Relaxed surfaces of AuCs2 (P42/mnm)

Miller indices refer to the conventional cell with roughly a = 8.7 Å, c = 5.2 Å. A slab's termination, or an adsorbate's site, needn't be the most stable one. Unless it was free, the lattice is the bulk crystal's, which may come from another functional.

A (110) slab (4 Au and 8 Cs atoms, net moment 2.7 μB), relaxed in r2SCAN:
12
Lattice="5.2094 0 0 0 12.2994 0 0 0 27.5168" pbc="T T F"
Cs 0 0 8.166
Au 2.605 0 10.583
Cs 2.605 3.704 10.646
Cs 2.605 8.595 10.646
Au 0 6.15 10.814
Cs 0 0 13.109
Cs 0 6.15 14.408
Au 0 0 16.702
Cs 2.605 2.446 16.871
Au 2.605 6.15 16.934
Cs 2.605 9.854 16.871
Cs 0 6.15 19.351

A (110) slab with H added as an adsorbate (8 Au, 16 Cs and 1 H atoms, net moment 4.9 μB), relaxed in r2SCAN with the first 12 atoms held:
25
Lattice="10.4187 0 0 0 12.2994 0 0 0 27.5168" pbc="T T F"
Cs 0 0 6.916
Cs 5.209 0 6.916
Au 2.605 0 9.333
Au 7.814 0 9.333
Cs 2.605 3.704 9.396
Cs 7.814 3.704 9.396
Cs 2.605 8.595 9.396
Cs 7.814 8.595 9.396
Au 0 6.15 9.564
Au 5.209 6.15 9.564
Cs 0 0 11.859
Cs 5.209 0 11.859
Cs 5.209 6.198 13.129
Cs 0 5.875 13.351
Au 0 12.232 15.444
Au 5.209 0.117 15.454
Cs 2.481 2.577 15.637
Cs 7.938 2.577 15.637
Cs 2.67 9.938 15.569
Cs 7.749 9.938 15.569
Au 2.771 6.34 15.714
Au 7.648 6.34 15.714
H 0 4.059 15.828
Cs 0 6.002 17.868
Cs 5.209 6.344 18.256

A (110) slab with H added as an adsorbate (8 Au, 16 Cs and 1 H atoms, net moment 3.9 μB), relaxed in r2SCAN with the first 12 atoms held:
25
Lattice="10.4187 0 0 0 12.2994 0 0 0 27.5168" pbc="T T F"
Cs 0 0 6.916
Cs 5.209 0 6.916
Au 2.605 0 9.333
Au 7.814 0 9.333
Cs 2.605 3.704 9.396
Cs 7.814 3.704 9.396
Cs 2.605 8.595 9.396
Cs 7.814 8.595 9.396
Au 0 6.15 9.564
Au 5.209 6.15 9.564
Cs 0 0 11.859
Cs 5.209 0 11.859
Cs 5.271 6.098 13.147
Cs 10.336 6.111 13.146
Cs 2.592 9.876 15.449
Cs 7.799 2.365 15.475
Au 2.592 6.256 15.494
Au 5.231 12.266 15.484
Au 10.376 12.271 15.484
Cs 7.807 9.779 15.64
Au 7.803 6.008 15.915
Cs 2.598 2.415 15.987
Cs 0.287 5.781 18.088
Cs 4.898 5.773 18.086
H 2.59 4.09 18.451

A (110) slab with CH3 added as an adsorbate (8 Au, 1 C, 16 Cs and 3 H atoms, net moment 4.7 μB), relaxed in r2SCAN with the first 12 atoms held:
28
Lattice="10.4187 0 0 0 12.2994 0 0 0 27.5168" pbc="T T F"
Cs 0 0 6.916
Cs 5.209 0 6.916
Au 2.605 0 9.333
Au 7.814 0 9.333
Cs 2.605 3.704 9.396
Cs 7.814 3.704 9.396
Cs 2.605 8.595 9.396
Cs 7.814 8.595 9.396
Au 0 6.15 9.564
Au 5.209 6.15 9.564
Cs 0 0 11.859
Cs 5.209 0 11.859
Cs 5.306 6.157 13.139
Cs 10.32 6.158 13.138
Au 2.604 6.207 15.405
Cs 7.813 2.381 15.477
Au 5.24 12.273 15.467
Au 10.384 12.271 15.467
Cs 2.603 9.858 15.565
Cs 7.811 9.795 15.74
Cs 2.601 2.425 15.923
Au 7.813 6.029 15.917
Cs 0.351 5.708 18.062
Cs 4.853 5.701 18.062
C 2.599 3.691 18.859
H 1.729 3.019 18.988
H 3.465 3.011 18.983
H 2.605 4.29 19.792

A (110) slab (8 Au and 16 Cs atoms, net moment 4.3 μB), relaxed in r2SCAN with the first 12 atoms held:
24
Lattice="10.4187 0 0 0 12.2994 0 0 0 27.5168" pbc="T T F"
Cs 0 0 6.916
Cs 5.209 0 6.916
Au 2.605 0 9.333
Au 7.814 0 9.333
Cs 2.605 3.704 9.396
Cs 7.814 3.704 9.396
Cs 2.605 8.595 9.396
Cs 7.814 8.595 9.396
Au 0 6.15 9.564
Au 5.209 6.15 9.564
Cs 0 0 11.859
Cs 5.209 0 11.859
Cs 5.213 6.141 13.155
Cs 10.414 6.14 13.155
Au 5.219 12.28 15.455
Au 10.408 12.28 15.455
Cs 2.604 2.425 15.629
Cs 7.813 2.437 15.643
Au 2.604 6.13 15.649
Cs 2.604 9.838 15.648
Cs 7.813 9.831 15.636
Au 7.813 6.135 15.691
Cs 0.024 6.129 18.134
Cs 5.184 6.129 18.134
